Relaxed structures: P-3m1 SnSe2(0001) on P-3m1 MgBr2(0001)

7 cells of SnSe2(0001) on 7 of MgBr2(0001), with [4-510] along [5-4-10]; the film is strained by −0.3% and −0.3% in the plane and +0.8% along its normal. The learned potential PET-MAD placed the film on the substrate, for up to three pairs of terminations. DFT then relaxed up to 6 Å on each side of the interface, with the rest of the substrate held and the rest of the film rigid, and the same atoms of each slab alone.

The interface (42 Br, 21 Mg, 56 Se and 28 Sn atoms), relaxed in r2SCAN+rVV10:
147
Lattice="-1.9118 9.9341 0 -7.6472 -6.6227 0 0 0 56" pbc="T T F"
Br -7.645 -2.206 7.599
Br -3.822 -2.206 7.599
Br -5.733 1.105 7.599
Br -1.91 1.105 7.599
Br -7.645 4.416 7.599
Br -3.822 4.416 7.599
Br -1.91 7.728 7.599
Mg -5.735 -3.309 9.102
Mg -7.647 0.002 9.102
Mg -3.823 0.002 9.102
Mg 0 0.002 9.102
Mg -5.735 3.314 9.102
Mg -1.912 3.314 9.102
Mg -3.823 6.625 9.102
Br -7.645 -4.414 10.597
Br -5.733 -1.102 10.597
Br -1.909 -1.103 10.597
Br -7.645 2.209 10.597
Br -3.821 2.209 10.597
Br -5.733 5.52 10.597
Br -1.909 5.52 10.597
Br -7.647 -2.208 13.857
Br -3.824 -2.208 13.857
Br -5.735 1.104 13.857
Br -1.912 1.104 13.857
Br -7.647 4.415 13.857
Br -3.824 4.415 13.857
Br -1.912 7.727 13.857
Mg -5.735 -3.311 15.354
Mg -7.647 0 15.354
Mg -3.824 0 15.354
Mg 0 0 15.354
Mg -5.735 3.311 15.354
Mg -1.912 3.311 15.354
Mg -3.824 6.623 15.354
Br -7.647 -4.415 16.852
Br -5.735 -1.104 16.852
Br -1.912 -1.104 16.852
Br -7.647 2.208 16.852
Br -3.824 2.208 16.852
Br -5.735 5.519 16.852
Br -1.912 5.519 16.852
Br -7.641 -2.216 20.068
Br -3.827 -2.206 20.078
Br -5.737 1.1 20.078
Br -1.918 1.094 20.073
Br -7.651 4.412 20.083
Br -3.837 4.416 20.068
Br -1.91 7.733 20.072
Mg -5.743 -3.315 21.582
Mg -7.643 0 21.567
Mg -3.828 -0.001 21.58
Mg -5.742 3.316 21.579
Mg -1.92 3.306 21.552
Mg -3.828 6.629 21.563
Mg -1.915 9.929 21.584
Br -1.907 5.513 23.034
Br -7.667 -4.428 23.073
Br -5.735 -1.117 23.078
Br -1.908 -1.103 23.083
Br -7.641 2.2 23.084
Br -3.837 2.215 23.066
Br -5.734 5.53 23.077
Se -6.821 -3.461 26.598
Se -3.279 -2.052 26.593
Se -6.286 0.321 26.593
Se -2.72 1.739 26.604
Se -9.294 2.681 26.592
Se -5.726 4.09 26.598
Se -2.189 5.517 26.627
Sn -4.634 -3.786 28.163
Sn -7.636 -1.42 28.183
Sn -4.093 -0.002 28.164
Sn -0.541 1.417 28.167
Sn -7.097 2.363 28.161
Sn -3.546 3.781 28.192
Sn -3.004 7.57 28.181
Se -5.45 -1.736 29.749
Se -7.916 4.411 29.739
Se -1.912 -0.32 29.751
Se -8.458 0.633 29.75
Se -4.913 2.039 29.75
Se -1.354 3.458 29.757
Se -4.376 5.834 29.756
Se -6.83 -3.483 32.782
Se -3.28 -2.064 32.782
Se -6.284 0.301 32.782
Se -2.734 1.72 32.782
Se -9.289 2.666 32.782
Se -5.738 4.086 32.782
Se -2.188 5.505 32.782
Sn -4.649 -3.799 34.363
Sn -7.653 -1.434 34.363
Sn -4.102 -0.015 34.363
Sn -0.552 1.405 34.363
Sn -7.107 2.351 34.363
Sn -3.556 3.77 34.363
Sn -3.01 7.554 34.363
Se -5.468 -1.752 35.943
Se -1.918 -0.333 35.943
Se -8.472 0.613 35.943
Se -4.922 2.032 35.943
Se -1.371 3.451 35.943
Se -7.926 4.398 35.943
Se -4.376 5.817 35.943
Se -6.83 -3.483 39.05
Se -3.28 -2.064 39.05
Se -6.284 0.301 39.05
Se -2.734 1.72 39.05
Se -9.289 2.666 39.05
Se -5.738 4.086 39.05
Se -2.188 5.505 39.05
Sn -4.649 -3.799 40.631
Sn -7.653 -1.434 40.631
Sn -4.102 -0.015 40.631
Sn -0.552 1.405 40.631
Sn -7.107 2.351 40.631
Sn -3.556 3.77 40.631
Sn -3.01 7.554 40.631
Se -5.468 -1.752 42.212
Se -1.918 -0.333 42.212
Se -8.472 0.613 42.212
Se -4.922 2.032 42.212
Se -1.371 3.451 42.212
Se -7.926 4.398 42.212
Se -4.376 5.817 42.212
Se -6.841 -3.466 45.255
Se -3.291 -2.047 45.255
Se -6.295 0.318 45.255
Se -2.744 1.737 45.255
Se -9.299 2.683 45.255
Se -5.749 4.103 45.255
Se -2.198 5.522 45.255
Sn -4.657 -3.783 46.83
Sn -7.662 -1.418 46.83
Sn -4.111 0.001 46.83
Sn -0.561 1.421 46.83
Sn -7.115 2.367 46.83
Sn -3.565 3.786 46.83
Sn -3.019 7.57 46.83
Se -5.479 -1.736 48.401
Se -1.929 -0.317 48.401
Se -8.483 0.629 48.401
Se -4.933 2.048 48.401
Se -1.382 3.467 48.401
Se -7.937 4.414 48.401
Se -4.387 5.833 48.401

The strained slab of P-3m1 SnSe2(0001) alone (56 Se and 28 Sn atoms), relaxed in r2SCAN+rVV10:
84
Lattice="-1.9118 9.9341 0 -7.6472 -6.6227 0 0 0 35.84" pbc="T T F"
Se -6.822 -3.47 7.018
Se -3.271 -2.051 7.018
Se -6.276 0.315 7.018
Se -2.725 1.734 7.018
Se -9.28 2.68 7.018
Se -5.73 4.099 7.018
Se -2.179 5.518 7.018
Sn -4.634 -3.786 8.589
Sn -7.638 -1.421 8.589
Sn -4.088 -0.002 8.589
Sn -0.537 1.417 8.589
Sn -7.092 2.363 8.589
Sn -3.542 3.782 8.589
Sn -2.995 7.567 8.589
Se -5.455 -1.739 10.166
Se -1.904 -0.32 10.166
Se -8.459 0.626 10.166
Se -4.908 2.045 10.166
Se -1.358 3.464 10.166
Se -7.913 4.41 10.166
Se -4.362 5.829 10.166
Se -6.83 -3.483 13.203
Se -3.28 -2.064 13.203
Se -6.284 0.301 13.203
Se -2.734 1.72 13.203
Se -9.289 2.666 13.203
Se -5.738 4.086 13.203
Se -2.188 5.505 13.203
Sn -4.649 -3.799 14.784
Sn -7.653 -1.434 14.784
Sn -4.102 -0.015 14.784
Sn -0.552 1.405 14.784
Sn -7.107 2.351 14.784
Sn -3.556 3.77 14.784
Sn -3.01 7.554 14.784
Se -5.468 -1.752 16.364
Se -1.918 -0.333 16.364
Se -8.472 0.613 16.364
Se -4.922 2.032 16.364
Se -1.371 3.451 16.364
Se -7.926 4.398 16.364
Se -4.376 5.817 16.364
Se -6.83 -3.483 19.472
Se -3.28 -2.064 19.472
Se -6.284 0.301 19.472
Se -2.734 1.72 19.472
Se -9.289 2.666 19.472
Se -5.738 4.086 19.472
Se -2.188 5.505 19.472
Sn -4.649 -3.799 21.052
Sn -7.653 -1.434 21.052
Sn -4.102 -0.015 21.052
Sn -0.552 1.405 21.052
Sn -7.107 2.351 21.052
Sn -3.556 3.77 21.052
Sn -3.01 7.554 21.052
Se -5.468 -1.752 22.633
Se -1.918 -0.333 22.633
Se -8.472 0.613 22.633
Se -4.922 2.032 22.633
Se -1.371 3.451 22.633
Se -7.926 4.398 22.633
Se -4.376 5.817 22.633
Se -6.841 -3.466 25.677
Se -3.291 -2.047 25.677
Se -6.295 0.318 25.677
Se -2.744 1.737 25.677
Se -9.299 2.683 25.677
Se -5.749 4.103 25.677
Se -2.198 5.522 25.677
Sn -4.657 -3.783 27.252
Sn -7.662 -1.418 27.252
Sn -4.111 0.001 27.252
Sn -0.561 1.421 27.252
Sn -7.115 2.367 27.252
Sn -3.565 3.786 27.252
Sn -3.019 7.57 27.252
Se -5.479 -1.736 28.822
Se -1.929 -0.317 28.822
Se -8.483 0.629 28.822
Se -4.933 2.048 28.822
Se -1.382 3.467 28.822
Se -7.937 4.414 28.822
Se -4.387 5.833 28.822
